Relaxed structures: amorphous SiO2/HfO2 with an oxide layer of 75% Dy and 25% Ho

Each slab has the added oxide between SiO2 below and HfO2 above. Learned potentials melted, quenched and relaxed it. DFT then relaxed only its middle, for up to 12 steps.

A slab (Dy6Hf24Ho2O108Si24), relaxed in r2SCAN:
164
Lattice="10.5 0 0 0 10.5 0 0 0 29" pbc="T T F"
O 4.016 4.548 5.349
O 9.2 5.596 5.421
O 5.059 8.904 5.429
O 1.372 5.433 5.468
O 3.246 7.139 5.528
O 6.581 5.103 5.555
O 7.426 7.683 5.594
O 5.934 2.507 5.712
O 7.062 10.428 5.667
O 8.515 2.015 5.816
O 2.529 9.743 5.807
Si 2.9 5.617 5.936
O 0.161 3.307 5.988
Si 5.436 4.038 6.02
Si 7.759 6.128 6.003
O 0.315 0.647 6.118
Si 0.003 4.905 6.142
Si 3.629 8.592 6.1
Si 6.535 8.962 6.096
Si 7.073 1.446 6.246
Si 9.963 1.967 6.518
Si 1.467 10.311 6.891
O 5.168 4.098 7.635
O 2.956 5.472 7.561
O 7.894 6.068 7.614
O 0.84 8.974 7.61
O 10.377 5.223 7.741
O 3.792 8.636 7.736
O 6.391 8.9 7.734
O 7.075 1.338 7.865
O 2.117 0.875 7.965
O 9.82 1.981 8.138
O 5.305 6.587 8.095
O 8.949 9.946 8.1
O 4.625 1.343 8.444
Si 4.356 5.309 8.36
Si 5.158 8.145 8.477
Si 8.599 0.961 8.627
Si 9.157 5.873 8.594
Si 10.088 8.913 8.65
O 9.611 7.409 8.969
Si 3.151 1.273 9.142
O 2.475 2.62 9.924
O 4.151 4.937 9.873
O 8.822 5.002 9.875
O 5.412 8.37 10.037
O 0.054 9.585 10.029
O 8.202 1.064 10.142
Dy 6.065 1.252 10.073
O 3.209 0.196 10.478
O 0.828 4.749 10.716
Si 1.999 3.658 11.078
Si 9.723 4.747 11.2
Si 4.772 4.394 11.274
O 5.271 2.826 11.352
Si 5.543 8.732 11.618
Si 0.097 9.804 11.604
O 9.331 3.267 11.715
O 6.059 10.279 11.729
O 5.821 5.407 11.825
O 0.248 0.872 11.904
Si 2.96 9.875 11.889
O 3.278 4.2 11.986
O 1.519 9.098 12.047
O 3.988 8.631 12.092
O 9.258 5.842 12.292
O 1.279 2.97 12.394
O 9.491 9.042 12.478
Si 9.962 2.091 12.646
O 6.552 7.984 12.621
O 3.12 0.281 13.22
O 8.671 1.314 13.265
Dy 4.384 2.169 13.444
Dy 7.158 5.923 13.406
Dy 7.661 9.857 13.473
Ho 10.426 7.261 13.64
Si 1.21 3.769 13.892
O 0.972 5.326 13.967
O 10.341 2.838 14.187
O 5.414 3.853 14.247
O 6.252 1.054 14.271
O 2.513 3.156 14.622
O 8.562 7.348 14.621
Dy 8.255 2.424 15.171
O 0.705 8.762 15.152
O 7.808 4.582 15.265
Dy 2.669 9.7 15.271
O 5.939 6.425 15.418
O 5.041 9.06 15.485
O 3.9 1.126 15.7
O 8.328 0.007 15.802
O 1.203 0.718 15.931
Hf 5.684 0.471 16.062
Hf 5.597 4.311 16.091
Si 5.345 7.663 16.301
Hf 2.326 2.307 16.51
Hf 10.138 9.898 16.503
O 6.436 2.404 16.641
Ho 8.158 6.429 16.56
O 3.973 7.129 16.937
O 3.846 3.884 17.093
O 1.087 3.653 17.313
O 9.077 2.358 17.38
O 6.565 8.01 17.363
O 9.71 8.055 17.363
O 6.713 5.078 17.677
O 2.793 9.31 17.702
O 5.887 0.256 18.069
O 0.275 0.008 18.319
O 9.474 5.546 18.327
O 2.741 1.649 18.382
Hf 7.461 1.737 18.43
Hf 10.061 3.667 18.636
Hf 3.167 7.423 18.75
O 1.782 5.906 18.799
Hf 2.842 4.145 18.949
Hf 10.107 7.288 19.102
Hf 6.656 9.195 19.138
Hf 2.019 10.433 19.08
O 8.082 0.128 19.238
O 4.293 5.756 19.305
Hf 5.971 4.813 19.438
O 4.849 3.231 19.619
O 8.061 3.228 19.633
O 8.245 7.915 19.684
O 1.347 8.307 19.667
O 4.78 8.387 19.674
O 1.165 3.204 19.76
O 2.981 4.386 21.319
O 6.483 4.387 21.318
O 9.981 4.386 21.317
O 2.98 9.638 21.33
O 6.483 9.637 21.328
O 9.979 9.637 21.333
O 2.981 1.857 21.517
O 6.479 1.858 21.518
O 9.979 1.858 21.519
O 2.981 7.112 21.522
O 6.48 7.11 21.521
O 9.981 7.111 21.523
Hf 1.231 2.972 21.799
Hf 4.73 2.971 21.802
Hf 8.229 2.973 21.8
Hf 1.231 8.225 21.815
Hf 4.731 8.224 21.812
Hf 8.23 8.225 21.813
Hf 2.98 0.388 22.912
Hf 6.48 0.386 22.911
Hf 9.979 0.39 22.913
Hf 2.98 5.633 22.904
Hf 6.48 5.633 22.904
Hf 9.98 5.632 22.904
O 1.23 1.534 23.329
O 4.729 1.532 23.332
O 8.228 1.534 23.33
O 1.23 4.337 23.274
O 4.731 4.337 23.275
O 8.233 4.338 23.274
O 1.23 6.778 23.333
O 4.729 6.778 23.334
O 8.228 6.778 23.333
O 1.231 9.592 23.289
O 4.734 9.59 23.286
O 8.228 9.591 23.289

A slab (Dy6Hf24Ho2O108Si24), relaxed in r2SCAN:
164
Lattice="10.5 0 0 0 10.5 0 0 0 29" pbc="T T F"
O 4.233 2.712 5.239
O 6.726 3.791 5.169
O 1.91 1.123 5.628
O 9.252 4.657 5.665
O 4.84 5.424 5.833
Si 5.255 3.833 5.854
O 0.233 6.815 5.982
O 0.331 9.541 6.004
Si 3.357 1.663 6.155
Si 7.985 3.82 6.197
O 4.16 0.255 6.383
O 8.288 2.269 6.515
O 8.543 8.26 6.457
Si 10.364 5.351 6.62
Si 10.164 8.204 6.617
Si 1.011 0.326 6.73
O 1.026 4.237 6.763
O 6.202 9.382 6.857
O 4.175 7.852 6.989
Si 4.406 6.244 7.198
Si 4.647 9.438 7.236
O 10.489 1.35 7.435
O 2.946 2.609 7.436
O 5.408 3.419 7.451
Si 7.622 9.087 7.51
O 7.623 4.59 7.587
O 3.037 5.492 7.589
Si 8.918 1.454 7.753
Si 2.288 4.052 7.764
O 8.337 10.475 7.847
O 1.908 10.267 7.954
O 9.9 5.67 8.152
O 10.433 8.205 8.231
Si 6.268 4.406 8.44
O 5.475 5.844 8.407
O 4.267 9.809 8.777
O 7.386 8.302 8.896
O 8.599 2.178 9.151
Si 10.288 6.881 9.158
Si 2.781 10.185 9.274
O 2.007 4.088 9.411
O 6.621 3.815 9.904
O 1.195 6.536 9.866
O 2.786 1.073 10.08
O 9.158 7.04 10.28
O 2.221 9.06 10.295
Si 8.062 3.079 10.368
Si 7.955 8.125 10.397
O 9.263 4.131 10.649
Si 1.866 5.241 10.556
O 8.603 9.463 11.064
O 5.167 1.199 11.33
O 6.746 7.58 11.29
O 3.22 5.674 11.362
Si 3.602 1.18 11.486
O 7.684 2.475 11.802
O 0.908 4.895 11.858
Si 1.932 9.244 11.871
Si 10.044 4.021 12.065
O 0.486 9.892 12.19
O 3.19 2.5 12.316
Dy 5.528 3.091 12.329
O 2.931 10.427 12.431
Si 9.448 9.371 12.464
O 10.408 2.543 12.582
Si 6.181 6.941 12.649
O 2.053 7.777 12.557
O 6.392 5.31 12.668
Si 3.221 6.615 12.73
O 4.626 7.364 12.747
O 9.437 7.877 13.05
O 9.245 4.798 13.264
O 8.843 10.346 13.636
Dy 1.703 1.615 13.827
Ho 8.586 2.063 13.883
O 6.914 7.394 14.02
O 6.34 2.336 14.116
O 2.796 5.895 14.104
Dy 0.42 6.272 14.113
Hf 7.562 5.358 14.486
O 0.485 8.17 15.018
O 3.102 2.624 15.051
Ho 8.627 8.567 15.1
O 10.451 2.263 15.255
O 5.71 4.979 15.35
O 8.023 3.675 15.451
O 2.167 0.148 15.616
O 8.828 6.447 15.596
O 0.568 4.851 15.88
Hf 6.104 3.047 16.01
Dy 3.845 5.633 16.27
O 5.181 1.269 16.408
Si 0.312 3.334 16.399
Hf 1.364 8.938 16.537
Hf 3.195 1.542 16.642
O 3.155 7.835 16.622
O 9.66 9.418 16.789
O 6.219 9.374 17.211
O 1.622 2.803 17.271
O 4.439 3.611 17.343
O 7.12 2.371 17.609
Dy 9.48 5.818 17.671
O 5.361 6.591 17.725
O 0.747 7.196 17.736
O 9.896 3.535 17.786
Hf 4.623 8.463 17.974
Hf 6.17 0.637 18.17
O 1.094 10.256 18.202
O 3.981 0.007 18.267
O 8.329 7.64 18.614
Hf 9.353 9.393 18.705
O 7.868 4.995 18.94
O 8.056 0.375 18.965
O 2.67 4.943 19.07
Hf 1.093 3.338 19.246
Hf 4.274 3.529 19.323
Hf 6.68 6.602 19.338
O 2.747 2.044 19.443
Dy 8.248 2.856 19.411
Hf 1.653 6.805 19.444
O 2.924 8.396 19.397
Hf 2.406 10.385 19.583
O 5.478 1.882 19.748
O 0.21 5.19 19.794
O 5.584 8.367 19.784
O 10.395 1.896 19.898
O 5.362 5.064 19.946
O 0.222 8.492 19.956
O 1.498 3.367 21.505
O 6.748 3.37 21.504
O 1.496 6.858 21.506
O 6.747 6.86 21.506
O 1.494 10.358 21.503
O 6.744 10.363 21.501
O 4.221 3.36 21.705
O 9.469 3.361 21.699
O 4.218 6.858 21.706
O 9.468 6.86 21.702
O 4.216 10.356 21.699
O 9.467 10.362 21.693
Hf 0.082 1.611 21.985
Hf 5.33 1.608 21.986
Hf 0.085 5.111 21.989
Hf 5.335 5.11 21.993
Hf 0.081 8.61 21.985
Hf 5.33 8.608 21.989
Hf 2.746 3.357 23.092
Hf 7.996 3.359 23.089
Hf 2.745 6.855 23.094
Hf 7.996 6.86 23.091
Hf 2.743 10.354 23.09
Hf 7.995 10.36 23.085
O 1.448 1.612 23.459
O 3.888 1.602 23.512
O 6.699 1.614 23.458
O 9.14 1.608 23.51
O 1.451 5.11 23.467
O 3.894 5.106 23.518
O 6.702 5.113 23.468
O 9.144 5.109 23.512
O 1.448 8.607 23.462
O 3.889 8.607 23.517
O 6.7 8.615 23.46
O 9.141 8.613 23.511

A slab (Dy6Hf24Ho2O108Si24), relaxed in r2SCAN:
164
Lattice="10.5 0 0 0 10.5 0 0 0 30" pbc="T T F"
O 2.177 1.953 5.417
O 4.917 3.121 5.679
O 10.025 1.533 5.835
O 7.594 2.522 5.931
O 1.139 9.95 5.936
O 7.888 10.375 6.064
Si 1.027 1.058 6.195
Si 3.613 2.255 6.189
O 4.228 0.771 6.363
Si 8.544 1.323 6.479
Si 6.32 3.353 6.516
O 6.665 4.953 6.523
O 7.317 7.693 6.461
O 0.892 7.412 6.675
O 9.104 5.886 6.796
O 3.289 8.769 6.814
O 0.946 4.78 7.017
Si 1.653 8.799 6.984
Si 7.544 6.204 7.103
Si 7.343 9.203 7.064
Si 0.102 6.146 7.325
Si 4.272 9.977 7.333
O 3.107 3.1 7.49
O 5.803 9.532 7.455
O 1.308 1.248 7.8
O 6.145 2.661 7.994
Si 2.081 4.221 8.025
O 8.712 1.345 8.124
O 8.376 9.32 8.344
O 3.034 5.487 8.38
O 1.35 9.315 8.525
O 3.615 0.023 8.718
O 7.179 6.339 8.682
Si 2.012 0.276 8.912
O 10.498 6.438 8.905
Si 8.544 0.18 9.248
O 5.343 4.593 9.313
O 1.249 3.762 9.387
Si 5.921 3.101 9.553
Si 4.056 5.452 9.645
O 4.702 6.9 9.936
Si 6.367 6.943 9.975
O 6.518 8.535 10.136
O 7.236 0.448 10.16
O 4.794 2.216 10.171
O 9.772 10.407 10.252
O 1.935 0.735 10.419
Si 0.546 6.809 10.353
O 7.194 3.282 10.589
O 2.018 7.236 10.622
Si 0.498 3.778 10.82
O 9.975 7.843 11.05
O 9.658 2.905 11.059
O 3.476 4.92 11.098
O 0.074 5.385 11.174
O 6.962 6.198 11.237
Si 6.79 9.732 11.175
Dy 3.846 0.914 11.423
Si 9.713 9.412 11.526
Si 8.193 2.982 11.826
O 1.543 3.365 11.976
O 8.157 9.296 12.003
O 5.574 10.12 12.126
Si 3.033 3.909 12.336
Dy 8.687 6.236 12.301
Dy 3.314 7.064 12.382
O 0.243 9.987 12.614
O 7.691 1.664 12.66
O 3.952 2.72 12.805
O 8.438 4.137 13.012
O 5.124 7.492 13.116
O 2.718 0.469 13.378
O 2.804 5.099 13.47
O 9.522 7.654 13.704
O 2.106 8.426 13.741
Si 1.482 9.936 13.653
Si 7.306 1.121 14.171
Ho 5.792 8.768 14.537
O 5.736 1.373 14.551
O 7.636 10.082 14.591
Hf 3.822 1.149 15.009
O 8.415 1.859 15.119
Si 9.986 7.211 15.156
O 1.008 10.349 15.16
Ho 8.956 3.878 15.31
O 0.984 6.479 15.343
O 2.707 2.892 15.392
Hf 2.268 4.896 15.397
O 3.989 9.699 15.489
O 6.643 7.203 15.716
O 9.081 6.018 15.753
O 3.533 6.256 16.073
Dy 2.177 8.467 16.073
Dy 9.332 10.453 16.086
O 0.426 3.961 16.158
O 10.23 8.384 16.253
O 3.339 1.25 17.158
Hf 1.716 2.506 17.211
O 7.983 4.378 17.246
O 0.082 1.349 17.314
Hf 6.985 6.285 17.311
O 6.919 1.532 17.459
O 2.299 4.454 17.672
Dy 0.041 5.855 17.687
O 5.477 4.7 17.865
Hf 3.802 5.802 18.031
O 1.876 7.192 17.983
O 8.679 7.089 18.054
O 5.263 7.302 18.075
Hf 6.834 3.208 18.424
O 8.872 10.055 18.38
O 1.83 9.909 18.556
O 5.351 10.014 18.733
Hf 0.136 0.427 19.141
Hf 7.141 0.423 19.127
Hf 3.645 0.5 19.081
O 1.751 1.999 19.264
O 5.235 2.108 19.366
O 8.505 2.176 19.365
Hf 8.803 7.94 19.809
Hf 1.822 8.069 19.794
O 10.497 6.356 19.902
Hf 5.386 8.144 19.86
O 3.459 6.399 19.957
O 6.984 6.466 19.985
O 0.024 9.034 20.102
O 3.544 9.072 20.15
O 7.176 9.072 20.151
O 6.951 3.773 20.688
O 10.49 3.739 20.86
O 3.469 3.764 20.866
O 3.479 1.208 21.071
O 6.974 1.175 21.109
O 10.447 1.199 21.059
Hf 1.74 2.776 21.283
Hf 5.19 2.762 21.315
Hf 8.742 2.764 21.303
O 1.719 7.187 21.698
O 5.221 7.186 21.692
O 8.733 7.183 21.697
Hf 10.491 5.649 21.896
Hf 3.491 5.652 21.895
Hf 6.996 5.65 21.894
O 1.74 4.664 22.393
O 5.241 4.666 22.392
O 8.74 4.66 22.402
O 1.724 9.757 22.374
O 5.229 9.759 22.363
O 8.724 9.753 22.377
Hf 3.471 0.358 22.912
Hf 6.972 0.358 22.923
Hf 10.47 0.356 22.922
O 1.73 1.694 23.077
O 5.228 1.694 23.079
O 8.731 1.69 23.095
Hf 1.727 8.089 23.503
Hf 5.228 8.094 23.498
Hf 8.73 8.086 23.505
O 3.48 6.839 23.635
O 6.981 6.841 23.632
O 10.481 6.835 23.641
O 3.483 9.28 24.215
O 6.97 9.279 24.223
O 10.476 9.276 24.223

A slab (Dy6Hf24Ho2O108Si24), relaxed in r2SCAN:
164
Lattice="10.5 0 0 0 10.5 0 0 0 29" pbc="T T F"
O 7.251 0.693 5.167
O 0.292 7.362 5.198
O 4.544 0.043 5.251
O 1.915 9.595 5.323
O 9.718 9.804 5.283
O 3.735 7.748 5.392
O 5.562 2.706 5.641
O 0.119 4.393 5.616
Si 5.759 1.071 5.804
Si 0.486 8.895 5.768
Si 3.477 9.357 5.773
Si 8.717 0.44 5.899
O 9.642 1.796 5.898
O 4.323 5.068 5.898
Si 0.344 5.976 6.095
Si 3.5 6.407 6.354
Si 5.507 4.121 6.513
Si 10.071 3.192 6.61
O 6.832 5.11 6.645
O 1.92 6.02 6.572
O 9.479 6.137 7.024
O 5.866 0.78 7.401
O 8.721 3.647 7.375
O 0.529 8.757 7.402
O 3.595 9.379 7.402
O 8.28 10.356 7.371
Si 8.234 5.179 7.512
O 0.654 3.058 7.826
O 4.152 6.838 7.781
O 6.113 8.684 7.787
O 5.189 3.599 8.021
Si 6.819 10.139 8.054
Si 4.563 8.34 8.206
O 0.574 0.648 8.398
O 2.986 2.05 8.405
Si 1.401 1.989 8.744
Si 0.458 9.596 8.774
O 7.793 5.612 8.982
Si 3.988 3.182 9.057
O 3.013 4.474 9.352
O 9.6 9.269 9.594
O 7.1 10.29 9.644
O 4.326 8.7 9.77
O 1.697 9.337 9.85
O 2.427 6.936 10.125
O 1.184 2.252 10.322
Si 8.578 10.235 10.399
O 9.23 1.206 10.504
O 4.511 2.624 10.46
Si 7.447 6.004 10.523
Si 2.858 8.427 10.518
Si 2.483 5.388 10.573
O 6.866 7.464 10.698
O 6.275 4.977 11.082
O 0.99 5.073 11.072
Si 10.452 1.939 11.32
O 8.858 5.724 11.304
Ho 5.948 9.189 11.608
O 9.777 3.301 11.845
O 3.596 5.326 11.765
Si 10.095 4.881 11.898
O 8.15 9.723 11.855
O 5.415 0.69 11.988
Si 4.526 2.011 12.006
O 3.376 8.63 12.046
Si 5.125 4.869 12.205
O 0.324 0.997 12.569
O 3.11 1.663 12.675
O 5.092 3.373 12.83
O 10.3 5.289 13.438
O 5.316 5.95 13.422
Dy 8.936 0.328 13.572
O 7.307 1.702 13.767
Hf 3.682 7.446 13.842
O 5.999 8.634 13.829
O 1.721 7.309 13.947
Dy 2.148 0.321 13.995
O 8.704 7.753 14.028
Hf 10.415 6.865 14.588
Si 7.329 8.263 14.728
O 0.141 10.203 14.847
O 3.452 9.094 14.979
Si 7.546 2.324 15.192
O 7.586 3.928 15.449
O 7.815 9.683 15.407
Dy 5.759 5.275 15.493
O 3.813 6.412 15.538
O 9.075 1.757 15.629
O 3.215 1.134 15.792
O 6.83 7.148 15.838
Dy 5.08 10.43 15.877
O 10.136 5.727 16.171
O 6.43 1.783 16.283
O 0.326 8.171 16.509
Dy 9.725 3.639 16.602
Hf 9.78 9.992 16.578
Dy 2.81 7.745 16.935
O 5.048 8.665 17.416
O 0.922 0.169 17.682
O 5.32 5.677 17.673
Ho 2.632 1.742 17.796
O 8.452 8.332 17.771
O 8.35 0.355 17.932
O 0.988 3.342 17.885
O 8.209 5.795 17.937
O 4.911 0.756 18.013
O 1.506 6.251 18.024
Hf 10.009 6.877 17.957
Hf 6.617 7.292 17.997
Hf 6.884 1.733 18.315
O 8.541 3.03 18.307
O 3.355 3.542 18.841
O 2.937 8.735 18.942
Hf 1.597 4.721 19.265
Hf 4.712 9.739 19.312
O 6.32 3.373 19.386
Hf 4.809 4.758 19.419
O 10.279 8.399 19.419
Hf 8.105 4.564 19.492
O 6.51 8.606 19.533
Hf 8.419 9.624 19.51
Hf 1.236 9.821 19.517
O 10.084 5.441 19.712
O 2.956 0.603 19.861
O 6.698 0.572 19.95
O 6.58 5.939 19.932
O 10.038 0.425 20.034
O 3.183 5.841 19.997
O 1.336 4.623 21.582
O 4.835 4.621 21.58
O 8.332 4.624 21.583
O 1.337 9.874 21.579
O 4.834 9.87 21.581
O 8.332 9.873 21.578
O 1.336 1.9 21.775
O 4.834 1.897 21.775
O 8.334 1.899 21.774
O 1.334 7.148 21.773
O 4.834 7.146 21.775
O 8.334 7.148 21.774
Hf 3.084 0.783 22.066
Hf 6.584 0.783 22.065
Hf 10.084 0.786 22.062
Hf 3.083 6.032 22.063
Hf 6.583 6.032 22.066
Hf 10.083 6.034 22.066
Hf 1.336 3.369 23.166
Hf 4.835 3.367 23.164
Hf 8.335 3.368 23.165
Hf 1.335 8.619 23.162
Hf 4.835 8.616 23.164
Hf 8.335 8.619 23.162
O 3.085 4.66 23.537
O 6.582 4.659 23.538
O 10.084 4.662 23.539
O 3.084 9.909 23.538
O 6.585 9.909 23.537
O 10.083 9.912 23.531
O 3.084 2.219 23.593
O 6.585 2.218 23.591
O 10.084 2.22 23.59
O 3.083 7.468 23.588
O 6.584 7.468 23.591
O 10.084 7.471 23.59

A slab (Dy6Hf24Ho2O108Si24), relaxed in r2SCAN:
164
Lattice="10.5 0 0 0 10.5 0 0 0 29" pbc="T T F"
O 6.674 5.241 5.089
O 9.338 4.465 5.229
O 5.724 2.921 5.333
O 8.583 6.984 5.318
O 5.652 0.36 5.462
O 3.814 4.537 5.544
O 0.932 2.723 5.605
O 0.122 8.522 5.561
O 7.84 9.416 5.557
Si 8.158 5.497 5.718
O 5.369 8.294 5.709
O 1.144 0.239 5.803
Si 5.435 4.437 5.788
O 3.397 1.702 5.896
O 3.029 6.829 5.925
Si 9.041 8.372 5.975
Si 5.002 1.686 6.079
Si 6.322 9.556 6.123
Si 0.051 3.935 6.183
Si 1.845 1.586 6.306
O 1.177 5.092 6.405
Si 1.333 9.261 6.407
Si 2.759 5.348 6.507
Si 4.019 7.942 6.541
O 2.973 9.179 6.45
O 5.596 4.886 7.35
O 8.157 5.403 7.346
O 5.412 1.902 7.624
O 9.838 3.473 7.578
O 8.956 8.503 7.597
O 6.14 9.698 7.741
O 1.737 1.59 7.926
O 4.577 7.365 7.977
O 0.969 8.95 7.964
O 3.217 5.222 8.089
Si 8.679 4.283 8.396
Si 4.744 5.787 8.403
Si 9.995 9.21 8.609
O 9.903 0.354 8.659
O 7.448 3.324 8.854
Si 6.243 2.253 8.976
Si 0.716 1.253 9.181
Si 6.281 9.851 9.385
O 6.829 0.866 9.564
O 9.22 5.138 9.624
O 5.312 5.607 9.89
O 0.22 2.596 10.01
O 9.963 8.452 10.044
O 5.326 2.987 10.097
O 7.365 8.814 10.073
O 1.418 0.276 10.207
O 4.934 9.728 10.32
Si 5.706 4.358 10.892
Si 8.599 8.308 10.998
Si 8.7 5.208 11.143
O 7.281 4.481 11.328
O 8.522 6.772 11.512
Si 10.46 2.816 11.617
Ho 0.991 9.431 11.701
O 9.905 4.42 11.944
Si 4.462 9.865 11.9
O 9.448 1.739 12.187
O 4.894 4.402 12.248
O 9.07 9.208 12.224
O 2.993 10.432 12.26
O 1.822 7.466 12.4
O 1.341 2.911 12.469
O 4.451 8.324 12.533
O 5.552 0.365 12.641
Si 3.187 7.595 13.292
Dy 1.445 4.958 13.499
Ho 8.838 0.343 13.675
O 0.614 10.283 13.732
O 3.49 6.08 13.829
Dy 2.237 1.417 13.945
Si 5.584 0.921 14.198
Hf 4.658 4.34 14.209
O 5.851 2.528 14.396
O 2.94 3.502 14.437
O 2.745 8.493 14.586
O 6.845 0.12 14.846
O 4.153 0.574 14.877
O 0.094 3.986 14.92
O 0.391 6.675 14.928
Hf 0.593 8.678 15.047
O 8.916 1.959 15.193
O 9.173 9.284 15.364
Si 10.227 2.643 15.822
O 5.691 4.867 15.795
O 1.092 1.826 15.979
O 8.223 5.393 16.076
Dy 7.293 3.323 16.256
Hf 10.175 5.427 16.346
Dy 3.855 9.33 16.308
O 5.874 8.371 16.37
Hf 7.534 9.478 16.547
O 1.366 9.101 16.713
O 9.546 3.416 17.131
O 1.667 5.031 17.146
Dy 6.571 6.357 17.206
O 3.125 0.408 17.669
O 7.307 0.572 17.693
O 8.167 7.962 17.775
Dy 2.356 2.667 17.982
O 3.212 7.789 17.999
O 4.193 3.679 18.237
O 10.089 5.956 18.338
O 7.152 4.141 18.351
Hf 1.768 6.395 18.565
Hf 1.831 9.734 18.622
O 0.389 0.545 18.863
O 0.454 3.459 19.243
O 5.563 6.193 19.183
O 0.62 8.063 19.165
Hf 9.074 4.16 19.269
O 5.612 9.355 19.316
Hf 9.185 7.689 19.515
Hf 6.787 0.409 19.61
Hf 5.407 4.033 19.614
Hf 4.45 7.804 19.691
O 5.951 2.168 19.923
O 2.376 2.169 20.138
O 8.71 2.333 20.117
O 8.376 5.918 20.148
O 2.926 6.034 20.077
O 8.278 9.442 20.145
O 2.968 9.235 20.179
Hf 0.361 1.763 20.303
O 4.358 4.128 21.747
O 4.363 0.625 21.752
O 9.615 0.633 21.756
O 9.609 4.142 21.753
O 4.365 7.623 21.755
O 9.617 7.648 21.764
O 1.834 0.632 21.949
O 1.828 4.131 21.94
O 7.081 4.138 21.947
O 7.084 0.632 21.952
O 1.835 7.634 21.952
O 7.087 7.636 21.959
Hf 2.945 2.382 22.229
Hf 8.194 2.387 22.233
Hf 2.948 5.881 22.23
Hf 8.199 5.886 22.243
Hf 2.95 9.382 22.235
Hf 8.203 9.387 22.247
Hf 0.361 0.635 23.341
Hf 5.61 0.63 23.34
Hf 0.36 4.135 23.337
Hf 5.606 4.131 23.335
Hf 0.366 7.636 23.347
Hf 5.612 7.629 23.343
O 4.309 2.381 23.706
O 9.56 2.394 23.707
O 4.313 5.874 23.709
O 9.568 5.89 23.717
O 4.315 9.378 23.713
O 9.566 9.394 23.727
O 1.504 2.386 23.759
O 6.751 2.383 23.758
O 1.51 5.881 23.758
O 6.756 5.879 23.768
O 1.51 9.387 23.764
O 6.756 9.383 23.77

A slab (Dy6Hf24Ho2O108Si24), relaxed in r2SCAN:
164
Lattice="10.5 0 0 0 10.5 0 0 0 29" pbc="T T F"
O 9.456 5.36 5.215
O 6.75 5.894 5.237
O 4.896 7.964 5.211
O 4.37 0.25 5.511
O 0.571 7.324 5.511
O 1.628 4.806 5.597
O 2.514 9.02 5.613
O 4.18 5.397 5.669
Si 5.356 6.507 5.83
Si 4.083 9.208 5.935
O 6.089 2.103 5.978
O 3.513 2.834 5.956
Si 8.049 5.33 6.042
Si 0.357 5.767 5.95
O 0.042 10.028 5.965
Si 1.043 8.726 6.172
Si 4.574 1.642 6.329
Si 3.06 4.377 6.27
O 7.927 3.803 6.55
O 8.487 1.21 6.747
Si 7.349 2.369 6.959
Si 9.803 0.37 7.169
O 8.207 6.273 7.362
O 5.62 6.753 7.413
O 4.476 9.098 7.516
O 0.142 5.611 7.571
O 1.114 8.47 7.764
O 4.504 1.344 7.934
O 0.369 1.413 7.874
O 2.906 4.525 7.893
O 9.441 9.755 8.298
Si 4.758 7.742 8.35
O 6.78 2.412 8.495
Si 9.351 6.058 8.476
O 3.315 7.041 8.516
Si 2.481 5.752 8.843
Si 0.017 8.71 8.922
Si 5.552 1.601 9.151
O 9.662 7.361 9.295
Si 0.635 1.889 9.434
O 0.14 3.417 9.458
O 8.697 5.024 9.482
O 6.256 0.281 9.754
O 2.198 1.897 9.826
O 5.286 7.81 9.834
O 1.632 5.761 10.109
O 4.741 2.456 10.251
O 0.736 8.852 10.331
Si 9.558 4.08 10.449
O 10.241 1.142 10.583
O 7.472 8.561 10.874
Si 3.301 2.226 10.974
O 8.465 3.001 11.013
Si 6.881 10.095 11.089
Si 5.959 7.992 11.314
Dy 0.514 7.034 11.619
Si 9.109 1.628 11.668
O 10.138 4.863 11.697
O 7.94 0.537 11.81
O 2.959 3.555 11.844
O 3.441 0.92 11.903
O 5.578 9.516 11.912
O 5.525 6.898 12.354
O 9.585 2.167 13.086
O 2.467 5.978 13.13
Si 2.958 4.412 13.241
O 9.052 6.59 13.152
Dy 8.541 4.347 13.356
O 0.417 8.37 13.42
Si 3.26 0.687 13.489
O 1.707 0.782 13.858
O 6.743 3.197 13.91
O 4.437 4.381 13.957
Ho 4.22 7.444 14.047
Si 9.493 7.82 14.06
O 3.659 9.666 14.054
O 4.362 1.68 14.243
O 8.371 8.949 14.241
O 1.981 3.777 14.354
Si 5.302 3.08 14.58
Dy 0.412 2.292 14.819
O 9.887 4.291 14.935
Dy 1.058 5.625 15.294
Ho 1.266 9.424 15.332
O 10.063 7.365 15.536
O 5.549 8.303 15.482
O 9.965 0.403 15.712
O 2.592 7.452 15.665
O 6.391 0.569 15.849
Hf 8.142 10.103 15.825
Hf 4.626 10.119 15.935
O 2.705 0.382 16.24
O 5.349 3.111 16.205
O 0.903 2.928 17.075
O 8.034 8.759 17.285
O 1.126 5.886 17.52
O 1.068 8.615 17.532
O 4.267 8.866 17.535
Hf 6.383 2.081 17.647
O 7.904 5.99 17.637
O 4.35 6.081 17.638
Dy 6.183 7.377 17.581
O 8.097 0.765 17.685
O 4.58 0.946 17.745
O 8.11 3.236 17.67
Hf 2.548 1.737 17.813
Dy 9.699 7.277 17.787
Hf 2.734 7.394 17.84
O 0.864 0.697 18.042
Hf 9.756 2.027 18.093
O 2.844 3.564 18.834
O 5.976 3.55 18.972
Hf 7.945 4.721 19.121
Hf 1.05 4.698 19.182
Hf 4.479 4.858 19.227
O 6.233 8.812 19.268
Hf 0.97 9.715 19.32
Hf 7.962 9.916 19.257
Hf 4.534 9.994 19.274
O 9.937 3.498 19.397
O 9.669 8.776 19.418
O 2.767 8.714 19.481
O 2.792 0.806 19.648
O 6.295 0.845 19.637
O 9.775 5.965 19.616
O 6.219 5.997 19.675
O 2.664 6.053 19.665
O 9.588 0.829 19.755
O 0.975 4.902 21.336
O 4.482 4.902 21.338
O 7.976 4.899 21.34
O 7.976 10.15 21.34
O 0.975 10.151 21.336
O 4.485 10.151 21.337
O 0.975 2.175 21.529
O 4.478 2.176 21.53
O 7.974 2.174 21.536
O 0.977 7.426 21.528
O 4.479 7.426 21.532
O 7.978 7.425 21.534
Hf 2.727 1.062 21.82
Hf 6.226 1.059 21.825
Hf 9.725 1.06 21.822
Hf 2.728 6.312 21.82
Hf 6.228 6.309 21.823
Hf 9.726 6.311 21.821
Hf 0.976 3.646 22.918
Hf 4.477 3.646 22.92
Hf 7.976 3.645 22.923
Hf 0.979 8.896 22.918
Hf 4.481 8.896 22.92
Hf 7.979 8.895 22.923
O 2.725 2.498 23.344
O 9.727 2.498 23.347
O 2.726 4.938 23.29
O 6.226 4.936 23.297
O 9.725 4.938 23.294
O 2.728 7.748 23.345
O 6.228 7.745 23.349
O 9.73 7.747 23.346
O 2.728 10.188 23.288
O 6.227 10.186 23.299
O 9.727 10.188 23.295
O 6.224 2.495 23.35
